Relaxed structures: amorphous Ge25Se55Te20

A learned potential made each cell by melting and quenching, and DFT then relaxed it at 0 K.

A cell of the glass, with its volume free (Ge25Se55Te20), relaxed in r2SCAN+rVV10:
100
Lattice="14.7842 0 0 0 14.7842 0 0 0 14.7842" pbc="T T T"
Se 12.87 7.742 0.472
Te 4.77 10.807 0.645
Te 10.893 10.982 0.704
Ge 2.332 11.803 0.867
Se 9.397 13.046 0.949
Se 1.854 14.145 0.945
Te 5.65 14.502 1.131
Se 6.649 2.084 1.284
Te 4.475 5.934 2.033
Te 13.353 13.944 1.959
Se 10.167 1.94 2.173
Te 1.624 8.401 2.288
Se 10.239 5.799 2.445
Se 9.165 7.87 2.433
Ge 10.811 14.446 2.351
Ge 12.445 6.74 2.616
Se 1.009 10.842 2.598
Se 6.039 11.077 2.919
Te 6.345 4.546 3.444
Se 14.178 5.26 3.382
Te 4.376 13.797 3.557
Se 2.409 0.614 3.95
Se 5.99 9.002 4.031
Se 9.515 11.102 4.089
Se 12.458 8.537 4.192
Ge 10.115 8.82 4.433
Se 2.685 4.173 4.745
Se 13.274 12.068 4.743
Se 10.276 14.571 4.699
Ge 10.974 12.442 5.378
Se 2.671 7.656 5.48
Ge 3.294 2.026 5.624
Se 6.269 6.008 5.59
Ge 13.474 5.005 5.665
Se 11.181 5.193 5.848
Ge 4.511 9.349 5.874
Te 3.282 11.607 5.901
Se 5.63 1.812 5.967
Ge 3.98 5.624 6.083
Se 14.037 2.73 6.164
Se 9.121 8.163 6.43
Se 14.234 13.37 6.452
Se 13.467 9.659 7.299
Se 14.311 6.385 7.547
Ge 11.068 7.021 7.567
Se 2.096 1.967 7.69
Ge 1.735 7.173 7.719
Te 6.897 10.704 7.821
Se 10.798 12.417 7.756
Se 10.376 1.981 7.875
Se 5.475 8.588 7.918
Ge 13.128 11.906 7.976
Ge 12.716 2.469 8.14
Ge 5.579 1.669 8.319
Te 4.775 12.377 8.264
Se 3.412 5.632 8.401
Se 9.038 5.704 8.644
Se 3.536 0.692 9.038
Se 7.387 0.43 9.238
Se 13.781 0.619 9.241
Se 1.938 8.964 9.241
Se 6.077 3.767 9.328
Ge 10.25 3.752 9.425
Ge 14.399 9.507 9.483
Se 12.526 4.286 9.682
Se 10.083 9.196 9.739
Se 14.031 11.776 10.18
Se 0.982 3.429 10.442
Ge 9.033 7.238 10.571
Ge 7.252 2.278 10.766
Se 6.688 7.456 10.789
Se 13.55 7.951 11.017
Se 12.843 0.931 11.372
Te 5.019 12.855 11.416
Se 9.298 3.195 11.524
Se 1.217 5.422 11.643
Ge 11.503 9.008 11.722
Se 8.334 10.938 11.807
Se 1.619 0.047 11.981
Ge 0.152 1.92 12.124
Ge 3.619 4.96 12.091
Te 4.257 10.264 12.164
Ge 6.688 9.291 12.318
Se 5.91 1.381 12.47
Te 10.366 6.864 12.747
Te 7.315 12.98 12.943
Te 12.059 11.285 13.011
Se 3.674 7.259 13.32
Se 1.129 11.338 13.596
Se 6.947 4.959 13.726
Ge 0.628 13.644 13.762
Se 3.263 3.491 14.143
Ge 5.559 3.065 14.175
Te 12.323 4.001 14.202
Se 13.084 14.183 14.161
Te 10.336 2.131 14.446
Te 0.003 2.867 14.533
Se 7.17 8.515 14.531
Ge 5.59 6.712 14.609
Te 0.606 7.46 14.73

A cell of the glass, with its volume free (Ge25Se55Te20), relaxed in r2SCAN+rVV10:
100
Lattice="14.8473 0 0 0 14.8473 0 0 0 14.8473" pbc="T T T"
Se 10.123 10.497 0.007
Se 14.462 8.144 0.195
Se 13.085 3.212 0.339
Se 5.577 0.911 0.527
Se 4.827 4.522 0.507
Se 3.483 7.539 0.515
Ge 6.999 5.489 0.562
Ge 5.364 9.011 0.708
Ge 0.472 3.868 0.753
Ge 1.672 8.982 1.004
Se 1.978 2.08 1.104
Se 11.217 6.605 1.536
Se 7.053 7.597 1.66
Se 8.144 4.051 2.078
Ge 12.682 4.793 2.062
Se 9.822 13.475 2.078
Ge 10.713 11.228 2.185
Te 6.936 12.084 2.225
Se 4.779 10.626 2.346
Se 13.07 11.226 2.35
Se 0.102 5.376 2.57
Se 13.288 0.061 2.919
Ge 9.821 5.419 3.066
Se 1.183 9.162 3.337
Ge 1.96 1.558 3.424
Te 1.872 12.203 3.47
Se 3.229 14.391 3.499
Se 9.513 9.849 3.655
Se 11.429 3.81 3.811
Te 3.634 5.179 4.116
Ge 13.221 12.855 4.116
Te 6.663 1.592 4.197
Te 14.432 1.702 4.535
Se 3.801 2.54 4.602
Te 3.306 8.28 4.557
Se 9.175 1.3 4.736
Se 9.072 6.815 4.836
Se 12.97 8.979 5.208
Ge 11 10.292 5.439
Se 0.301 12.443 5.442
Se 11.319 12.663 5.564
Te 5.601 14.186 5.589
Te 7.746 5.04 6.135
Te 13.752 5.147 6.265
Te 5.13 5.876 6.343
Te 1.391 3.979 6.431
Te 6.82 9.754 6.508
Se 4.661 11.15 6.494
Te 1.852 8.077 6.867
Se 7.733 13.499 6.889
Ge 8.591 0.835 6.968
Se 10.124 9.354 7.439
Ge 12.464 8.66 7.497
Se 1.47 1.796 8.007
Se 7.097 2.433 7.977
Ge 3.23 10.023 8.047
Se 13.211 6.574 8.371
Se 10.353 0.962 8.54
Se 3.714 1.998 8.542
Se 13.558 10.493 8.575
Te 1.836 12.091 8.796
Se 13.411 2.955 8.998
Ge 6.685 9.751 9.115
Ge 8.927 2.589 9.522
Se 9.898 4.789 9.592
Se 4.506 8.994 9.743
Te 5.556 13.753 9.772
Se 7.899 7.929 10.098
Se 1.874 4.914 10.25
Se 13.386 13.91 10.319
Ge 3.708 3.411 10.515
Se 5.665 4.79 10.539
Te 7.409 11.834 10.49
Ge 11.923 3.969 10.558
Ge 13.422 9.537 10.725
Ge 13.403 1.398 10.795
Se 11.611 7.937 10.902
Te 3.285 12.892 11.006
Se 0.665 8.531 11.29
Te 11.106 13.415 11.266
Se 8.134 1.865 11.636
Te 9.465 9.114 11.699
Se 11.427 2.072 11.897
Se 13.272 5.426 11.888
Ge 0.436 4.128 11.971
Se 0.399 1.752 12.223
Ge 6.899 3.761 12.299
Se 3.584 1.994 12.428
Se 13.247 11.045 12.538
Se 8.111 5.544 13.291
Ge 0.159 9.686 13.316
Se 8.072 13.554 13.389
Se 6.014 10.124 13.531
Se 11.777 13.975 13.71
Ge 5.301 2.741 13.847
Se 1.532 5.049 13.842
Te 4.295 13.803 14.341
Se 1.829 10.934 14.489
Ge 6.395 12.275 14.535
Ge 9.934 12.857 14.623

A cell of the glass, with its volume free (Ge25Se55Te20), relaxed in r2SCAN+rVV10:
100
Lattice="14.8914 0 0 0 14.8914 0 0 0 14.8914" pbc="T T T"
Ge 11.536 13.334 0.338
Se 9.2 12.894 0.475
Se 0.902 14.586 0.558
Se 11.927 0.656 1.048
Te 14.725 8.199 1.021
Se 7.026 8.748 0.997
Se 13.014 11.679 1.052
Se 8.495 1.271 1.242
Te 2.9 10.513 1.239
Te 13.596 5.694 1.254
Ge 6.114 1.248 1.49
Ge 0.764 4.154 1.643
Se 5.015 14.048 1.673
Ge 14.093 0.489 2.015
Se 10.652 7.612 2.121
Te 7.715 4.928 2.409
Te 6.138 7.141 2.764
Se 14.238 2.69 2.89
Se 2.341 5.117 3.139
Te 5.039 10.375 3.099
Se 5.531 2.205 3.583
Ge 9.725 5.996 3.636
Se 8.477 10.722 3.583
Ge 4.407 0.119 3.775
Te 0.693 6.944 3.903
Ge 10.129 9.041 3.915
Se 1.695 11.993 4.005
Se 13.734 14.136 4.012
Se 2.241 1.04 4.061
Se 11.368 4.333 4.08
Se 10.015 14.057 4.506
Se 11.881 10.453 4.637
Ge 1.057 14.062 4.884
Ge 3.825 11.674 5.014
Se 2.382 8.32 5.248
Ge 9.944 11.774 5.158
Se 9.407 7.43 5.512
Se 5.078 13.63 5.574
Se 8.367 2.262 5.78
Ge 10.461 3.348 6.034
Se 12.237 1.86 6.505
Te 5.922 5.433 6.562
Ge 10.941 14.777 6.593
Te 13.806 6.718 6.674
Se 1.987 4.578 6.882
Se 12.517 13.03 6.949
Ge 0.898 8.345 7.129
Se 4.334 1.616 7.212
Se 1.322 14.093 7.246
Se 3.717 10.77 7.268
Se 14.737 10.447 7.413
Te 8.98 10.948 7.417
Ge 7.745 3.818 7.489
Ge 4.144 3.937 7.721
Se 9.884 4.838 7.806
Ge 1.688 11.834 7.94
Se 9.23 14.835 8.221
Se 12.56 7.692 8.732
Ge 1.862 5.457 9.081
Se 2.153 7.836 9.11
Ge 9.835 12.707 9.102
Te 5.734 0.766 9.182
Te 12.451 12.867 9.473
Se 6.927 3.016 9.611
Se 3.795 4.448 10.022
Te 1.303 1.7 10.203
Te 7.596 6.242 10.166
Se 1.518 12.642 10.205
Se 14.862 4.799 10.312
Se 5.518 7.664 10.476
Ge 13.797 6.877 10.6
Se 11.256 9.855 10.981
Se 8.357 12.318 10.963
Se 13.93 0.939 11.06
Ge 10.4 7.462 11.304
Se 0.346 8.564 11.542
Te 10.463 0.662 12.034
Se 6.195 9.456 11.996
Te 2.521 11.083 11.955
Se 2.478 0.691 12.235
Ge 10.061 11.354 12.291
Se 7.988 0.361 12.395
Se 12.418 6.415 12.449
Te 4.533 12.981 12.607
Se 11.668 13.334 12.713
Ge 7.872 5.852 12.774
Se 13.878 2.345 12.983
Se 9.252 3.958 13.353
Te 13.557 9.104 13.448
Se 9.313 7.571 13.514
Se 5.759 5.85 13.786
Ge 1.024 1.551 13.925
Se 6.188 11.642 13.879
Ge 7.875 2.136 13.983
Ge 5.619 8.251 13.985
Te 0.027 11.568 13.991
Se 5.555 2.433 14.384
Se 9.486 10.706 14.499
Te 3.121 8.18 14.71
Se 2.23 3.377 14.871

A cell of the glass, with its volume free (Ge25Se55Te20), relaxed in r2SCAN+rVV10:
100
Lattice="14.9206 0 0 0 14.9206 0 0 0 14.9206" pbc="T T T"
Se 6.766 5.621 0.23
Se 6.396 0.389 0.407
Se 3.878 12.344 0.35
Se 14.53 7.604 0.493
Ge 1.982 13.725 0.487
Se 2.399 1.136 0.732
Ge 7.932 9.42 0.685
Ge 4.748 4.449 0.757
Se 5.564 9.454 0.788
Te 0.595 9.952 0.99
Se 8.546 11.644 1.224
Se 3.334 6.291 1.254
Te 10.725 6.563 1.306
Te 13.749 1.591 1.683
Ge 10.858 11.225 1.722
Ge 4.517 0.952 1.766
Te 9.307 1.853 1.856
Se 11.804 13.407 1.855
Se 0.743 12.928 2.36
Se 4.941 3.073 2.682
Te 8.791 7.951 2.693
Te 11.598 2.917 2.879
Te 1.357 8.933 3.503
Se 4.422 14.397 3.622
Se 3.154 10.75 3.695
Se 8.428 0.343 3.822
Te 11.407 9.795 3.843
Ge 2.059 14.199 3.964
Se 0.809 1.299 4.323
Te 12.001 13.668 4.388
Se 7.891 4.119 4.533
Se 1.993 5.001 4.543
Te 5.097 7.212 4.483
Se 7.069 10.613 4.548
Te 13.524 11.413 4.682
Ge 4.899 9.735 4.999
Ge 7.89 1.921 5.493
Se 6.927 12.577 5.837
Se 13.682 3.362 5.877
Te 2.694 7.054 5.894
Se 11.647 6.238 6.019
Se 7.958 7.437 6.249
Se 1.994 13.377 6.204
Ge 0.966 4.034 6.465
Ge 0.909 0.551 6.593
Te 5.617 1.186 6.589
Ge 7.543 5.131 6.628
Te 9.887 2.136 7.178
Se 10.662 9.828 7.229
Ge 10.066 7.516 7.273
Se 4.315 10.146 7.261
Se 5.31 5.192 7.423
Ge 13.103 5.058 7.475
Se 2.148 2.312 7.639
Se 13.697 0.296 7.694
Ge 6.235 11.456 7.813
Se 0.439 5.85 7.908
Se 8.904 4.173 8.36
Se 6.087 1.622 9.034
Se 7.838 10.147 8.99
Se 0.043 11.714 8.983
Se 13.629 8.376 9.313
Se 5.572 13.174 9.299
Ge 5.455 3.895 9.385
Ge 11.372 9.121 9.375
Se 12.124 4.245 9.482
Se 10.02 7.181 9.636
Ge 14.447 13.944 9.58
Te 10.874 0.196 9.937
Se 1.623 0.019 10.102
Se 3.282 4.338 10.313
Te 14.137 2.931 10.35
Se 6.169 9.485 10.521
Ge 13.806 10.377 10.552
Se 11.513 10.972 10.816
Ge 5.431 11.673 11.134
Se 6.767 4.691 11.208
Se 12.856 14.054 11.343
Se 3.127 11.312 11.616
Te 9.281 1.374 11.748
Se 0.802 6.365 11.839
Ge 2.384 13.556 11.882
Se 10.235 3.736 12.098
Ge 4.61 5.095 12.137
Se 4.144 0.122 12.362
Se 12.024 7.242 12.526
Se 4.341 7.418 12.649
Se 0.067 10.037 12.576
Te 14.713 4.132 12.727
Se 6.875 12.34 12.936
Ge 14.304 7.79 13.062
Se 8.659 8.647 13.491
Se 0.59 13.541 13.497
Se 3.934 3.436 13.709
Te 12.871 1.574 13.976
Ge 5.281 13.728 13.96
Ge 10.893 8.338 14.295
Te 11.013 3.636 14.549
Se 11.956 10.412 14.686
Ge 5.078 7.286 14.897

A cell of the glass, with its volume free (Ge25Se55Te20), relaxed in r2SCAN+rVV10:
100
Lattice="14.7292 0 0 0 14.7292 0 0 0 14.7292" pbc="T T T"
Se 5.483 1.584 0.036
Ge 8.787 3.385 0.132
Ge 5.227 3.994 0.08
Se 8.906 11.891 0.201
Se 7.238 5.17 0.263
Se 6.917 8.909 0.326
Ge 9.214 9.526 0.303
Se 12.115 11.329 0.439
Te 1.085 7.538 0.591
Ge 12.677 13.64 0.653
Se 7.788 1.321 0.753
Te 1.541 3.731 0.967
Ge 3.377 10.691 1.076
Se 1.301 11.808 1.279
Se 5.093 12.293 1.361
Se 10.454 4.164 1.6
Te 0.358 1.13 2.205
Te 3.877 4.587 2.199
Se 10.271 8.605 2.24
Te 13.797 7.165 2.341
Ge 11.756 10.455 2.643
Se 3.437 8.941 2.687
Se 13.451 13.864 2.857
Se 13.72 9.428 3.541
Ge 9.692 3.27 3.645
Se 7.327 3.392 3.945
Te 7.682 7.48 4.016
Se 10.562 12.032 3.978
Se 6.605 14.318 3.956
Te 10.585 0.899 4.11
Se 2.798 12.633 4.12
Te 14.467 2.958 4.168
Ge 3.653 10.448 4.524
Se 6.01 10.636 4.886
Se 5.478 6.548 4.996
Se 10.964 4.645 5.113
Ge 7.243 1.437 5.308
Ge 9.318 6.27 5.659
Se 2.083 7.036 5.743
Ge 5.899 12.843 5.71
Se 1.609 2.577 5.841
Te 14.386 6.41 6.012
Ge 11.085 11.41 6.228
Se 0.114 13.871 6.204
Se 9.367 1.184 6.325
Te 11.084 7.954 6.502
Se 13.317 10.585 6.472
Te 3.452 13.256 6.536
Te 2.428 9.452 6.605
Se 5.685 1.749 7.07
Se 9.501 9.864 7.088
Ge 0.28 1.232 7.295
Ge 6.088 6.243 7.253
Se 12.793 2.059 7.442
Se 8.149 5.12 7.395
Se 7.443 12.8 7.512
Ge 13.485 12.623 7.694
Se 11.219 13.279 7.712
Se 6.342 8.422 8.334
Ge 6.617 0.047 8.519
Te 4.332 4.788 8.482
Te 14.241 6.472 8.933
Se 12.063 5.251 9.307
Se 2.962 6.754 9.368
Se 1.19 1.14 9.501
Ge 8.658 7.867 9.468
Ge 13.116 3.104 9.558
Se 4.661 13.98 9.641
Se 14.718 12.447 9.695
Se 0.75 3.484 9.776
Se 8.267 1.005 9.869
Ge 4.702 8.177 10.142
Se 12.202 9.279 10.094
Se 3.544 10.272 10.124
Te 4.399 1.594 10.713
Se 8.265 9.993 10.719
Se 12.172 1.324 10.875
Te 7.57 6.013 11.099
Ge 13.261 11.171 11.064
Ge 10.432 10.074 11.508
Se 11.323 12.269 11.893
Te 6.786 1.363 12.048
Se 5.792 7.502 12.132
Ge 4.029 11.204 12.25
Se 6.212 12.027 12.439
Se 2.693 13.14 12.516
Se 9.792 3.386 12.707
Te 0.234 6.607 12.714
Se 14.708 10.26 12.722
Se 3.969 4.441 12.813
Ge 11.695 2.005 13.127
Te 12.601 5.559 13.355
Se 10.671 8.615 13.397
Te 2.625 2.362 13.5
Se 14.234 14.146 13.639
Ge 0.867 12.218 13.707
Se 3.543 9.455 13.781
Se 13.354 3.257 14.268
Se 10.849 0.296 14.59
Ge 6.644 11.239 14.633

A cell of the glass, with its volume free (Ge25Se55Te20), relaxed in r2SCAN+rVV10:
100
Lattice="14.8347 0 0 0 14.8347 0 0 0 14.8347" pbc="T T T"
Se 10.745 11.555 0.133
Ge 3.754 0.923 0.155
Se 3.952 3.312 0.236
Te 7.864 2.872 0.277
Te 9.379 0.653 0.446
Se 9.022 8.018 0.557
Ge 6.216 13.008 0.621
Se 0.418 3.285 1.041
Te 12.751 7.949 1.106
Ge 13.232 2.273 1.279
Ge 3.082 11.029 1.308
Ge 10.7 9.525 1.407
Se 1.287 12.532 1.725
Se 13.368 14.724 1.722
Se 2.925 8.747 1.995
Se 7.946 13.94 1.971
Te 7.114 8.092 2.275
Se 4.909 12.111 2.44
Se 3.63 0.497 2.472
Ge 3.737 2.862 2.558
Te 7.704 10.703 3.068
Ge 12.015 3 3.305
Se 11.938 5.4 3.33
Se 10.147 10.182 3.629
Te 9.604 2.072 3.7
Se 1.875 3.745 3.76
Se 5.485 3.624 4.007
Ge 0.903 12.012 4.009
Ge 13.548 0.044 4.075
Se 13.833 10.611 4.266
Te 8.604 6.615 4.539
Se 0.675 6.996 4.494
Se 11.676 13.507 4.624
Se 6.65 0.642 5.041
Se 13.411 2.192 5.058
Ge 13.316 6.3 5.075
Te 2.723 10.538 5.146
Se 0.698 14.093 5.124
Ge 3.561 3.779 5.433
Ge 0.49 9.187 5.466
Te 6.299 7.664 5.608
Se 12.008 8.174 5.762
Se 7.947 13.681 5.862
Te 7.276 10.165 6.174
Se 9.692 2.457 6.252
Se 3.427 1.752 6.746
Se 9.266 5.64 6.905
Se 3.375 5.658 6.852
Ge 9.499 0.231 7.044
Se 13.196 4.996 7.039
Ge 5.77 1.532 7.107
Te 11.859 13.808 7.172
Ge 11.378 6.535 7.377
Se 6.683 3.678 7.582
Te 10.311 11.304 7.75
Se 14.732 9.351 7.759
Se 8.393 9.277 8.508
Ge 4.762 4.701 8.572
Te 2.095 8.643 8.831
Se 6.309 0.05 8.921
Se 8.551 0.67 9.225
Se 14.7 12.517 9.425
Se 3.299 2.988 9.512
Se 5.549 6.772 9.46
Se 11.536 7.554 9.504
Te 1.295 6.202 9.727
Se 8.881 4.648 10.153
Se 3.18 14.632 10.214
Ge 10.654 11.892 10.286
Se 11.384 14.176 10.43
Ge 7.586 10.008 10.629
Te 2.101 12.376 10.601
Se 12.502 3.926 10.701
Ge 10.908 5.68 10.819
Se 5.266 10.527 10.778
Se 14.521 1.255 11.016
Ge 7.256 6.146 11.013
Ge 13.682 13.87 11.081
Se 12.085 10.282 11.303
Se 8.574 12.029 11.379
Ge 1.928 1.073 11.836
Se 2.729 3.31 11.862
Te 0.007 7.419 11.881
Se 8.174 8.139 12.043
Te 6.742 2.573 12.57
Se 5.957 4.953 12.647
Ge 12.672 4.394 13.059
Se 11.006 6.148 13.117
Ge 5.154 10.235 13.169
Se 13.734 13.236 13.364
Ge 12.541 11.175 13.462
Se 5.141 7.898 13.684
Te 0.132 5.382 13.848
Se 3.16 11.358 13.784
Se 5.484 14.561 13.827
Se 1.729 0.17 14.006
Se 12.001 2.315 14.066
Se 7.067 11.122 14.271
Te 2.738 7.732 14.47
Te 14.33 9.752 14.651
